Relaxed structures: Fm-3m Na2S(111) on R-3m NaLuS2(0001)

3 cells of Na2S(111) on 4 of NaLuS2(0001), with [11-2] along [1-210]; the film is strained by −2.5% and −2.5% in the plane and +1.7% along its normal. The learned potential PET-MAD placed the film on the substrate, for up to three pairs of terminations. DFT then relaxed up to 6 Å on each side of the interface, with the rest of the substrate held and the rest of the film rigid, and the same atoms of each slab alone.

The interface (12 Lu, 42 Na and 39 S atoms), relaxed in r2SCAN+rVV10:
93
Lattice="-7.7297 0 0 3.8648 -6.6941 0 0 0 51.2" pbc="T T F"
Na -1.958 -3.361 6.867
Na -3.891 -0.014 6.867
S 0.003 -4.46 8.236
S -1.93 -1.113 8.236
S -3.872 -4.465 8.278
S -5.805 -1.118 8.278
Lu 1.946 -5.572 9.735
Lu 0.013 -2.224 9.735
Lu -1.957 -5.589 9.763
Lu -3.889 -2.242 9.763
S 0.012 -6.685 11.231
S 1.918 -3.354 11.238
S -1.921 -3.338 11.231
S -0.014 -0.007 11.238
Na -3.865 -4.463 13.013
Na 0 -4.463 13.013
Na -5.797 -1.116 13.013
Na -1.932 -1.116 13.013
S -1.932 -5.578 14.804
S 1.932 -5.578 14.804
S -3.865 -2.231 14.804
S 0 -2.231 14.804
Lu -1.932 -3.347 16.282
Lu 1.932 -3.347 16.282
Lu -3.865 0 16.282
Lu 0 0 16.282
S -3.865 -4.463 17.76
S 0 -4.463 17.76
S -5.797 -1.116 17.76
S -1.932 -1.116 17.76
Na -1.932 -5.578 19.552
Na 1.932 -5.578 19.552
Na -3.865 -2.231 19.552
Na 0 -2.231 19.552
S -3.852 -6.686 21.344
S -0.01 -6.685 21.344
S -1.932 -3.359 21.345
S -5.796 -3.346 21.353
Lu -3.87 -4.46 22.832
Lu 0.005 -4.457 22.832
Lu -5.794 -1.119 22.832
Lu -1.931 -1.114 22.792
S -1.932 -5.577 24.347
S 1.928 -5.578 24.279
S -3.861 -2.234 24.278
S 0.005 -2.224 24.279
Na -1.945 -3.224 25.974
Na -0.1 -0.07 25.988
Na -3.754 -0.05 25.981
Na 1.92 -3.331 26.876
Na -1.945 -5.555 28.076
S -4.494 -5.438 28.237
S -0.567 -3.408 28.24
S -4.647 -1.131 28.241
Na 0.792 -5.677 29.203
Na -3.213 -3.124 29.202
Na 0.446 -1.174 29.209
Na -4.495 -5.509 31.068
Na -0.633 -3.374 31.068
Na -4.58 -1.092 31.07
S 0.638 -5.577 32.035
S -3.223 -3.307 32.035
S 0.607 -1.091 32.037
Na -1.948 -5.556 33.023
Na 1.917 -3.325 33.023
Na -1.948 -1.093 33.023
Na 0.63 -5.557 34.878
Na -3.235 -3.326 34.878
Na 0.63 -1.095 34.878
S -1.947 -5.556 35.853
S 1.918 -3.325 35.853
S -1.947 -1.094 35.853
Na 3.206 -5.556 36.825
Na -0.659 -3.325 36.825
Na -4.524 -1.093 36.825
Na -1.947 -5.557 38.68
Na 1.918 -3.326 38.68
Na -1.947 -1.095 38.68
S 3.206 -5.556 39.655
S -0.659 -3.325 39.655
S -4.524 -1.094 39.655
Na 0.624 -5.559 40.623
Na -3.241 -3.328 40.623
Na 0.624 -1.097 40.623
Na -4.512 -5.552 42.462
Na -0.647 -3.32 42.462
Na -4.512 -1.089 42.462
S 0.637 -5.555 43.473
S -3.228 -3.324 43.473
S -7.092 -1.092 43.473
Na -1.943 -5.556 44.383
Na -5.808 -3.325 44.383
Na -1.943 -1.093 44.383

The strained slab of Fm-3m Na2S(111) alone (30 Na and 15 S atoms), relaxed in r2SCAN+rVV10:
45
Lattice="-7.7297 0 0 3.8648 -6.6941 0 0 0 30.24" pbc="T T F"
Na -1.945 -5.561 6.601
Na 1.921 -3.33 6.601
Na -1.944 -1.098 6.6
S 3.209 -5.56 7.512
S -0.656 -3.328 7.512
S -4.521 -1.097 7.509
Na 0.632 -5.562 8.518
Na -3.232 -3.33 8.517
Na 0.631 -1.1 8.518
Na -4.523 -5.553 10.346
Na -0.658 -3.323 10.346
Na -4.524 -1.092 10.344
S 0.631 -5.553 11.321
S -3.234 -3.321 11.319
S -7.099 -1.09 11.321
Na -1.947 -5.554 12.279
Na 1.917 -3.323 12.279
Na -1.947 -1.092 12.279
Na 0.63 -5.556 14.134
Na -3.235 -3.324 14.134
Na 0.63 -1.093 14.134
S -1.947 -5.555 15.109
S 1.918 -3.323 15.109
S -1.947 -1.092 15.109
Na 3.206 -5.554 16.082
Na -0.659 -3.323 16.082
Na -4.524 -1.092 16.082
Na -1.947 -5.556 17.937
Na 1.918 -3.324 17.937
Na -1.946 -1.093 17.937
S 3.206 -5.555 18.911
S -0.659 -3.323 18.911
S -4.524 -1.092 18.911
Na 0.624 -5.558 19.879
Na -3.241 -3.326 19.879
Na 0.624 -1.095 19.879
Na -4.512 -5.55 21.718
Na -0.647 -3.319 21.718
Na -4.512 -1.087 21.718
S 0.637 -5.553 22.729
S -3.227 -3.322 22.729
S -7.092 -1.091 22.729
Na -1.943 -5.554 23.64
Na -5.808 -3.323 23.64
Na -1.943 -1.091 23.64
